Relaxed surfaces of Al2O3 (Pnma)

Miller indices refer to the conventional cell with roughly a = 5.6 Å, b = 2.9 Å, c = 11.4 Å. A slab's termination, or an adsorbate's site, needn't be the most stable one. Unless it was free, the lattice is the bulk crystal's, which may come from another functional.

A (001) slab (8 Al and 12 O atoms), relaxed in r2SCAN:
20
Lattice="2.91 0 0 0 5.6279 0 0 0 23.5529" pbc="T T F"
O 2.182 2.277 7.002
O 2.182 4.724 6.98
Al 0.727 3.504 7.237
Al 2.182 0.681 7.806
O 0.727 0.666 8.816
O 0.727 3.526 9.056
Al 2.182 3.491 10.025
Al 0.727 0.743 10.697
O 2.182 1.923 10.796
O 2.182 5.047 10.896
O 0.727 0.581 12.657
O 0.727 3.705 12.757
Al 2.182 4.885 12.856
Al 0.727 2.137 13.528
O 2.182 2.102 14.496
O 2.182 4.962 14.737
Al 0.727 4.947 15.747
Al 2.182 2.124 16.315
O 0.727 0.904 16.573
O 0.727 3.351 16.551
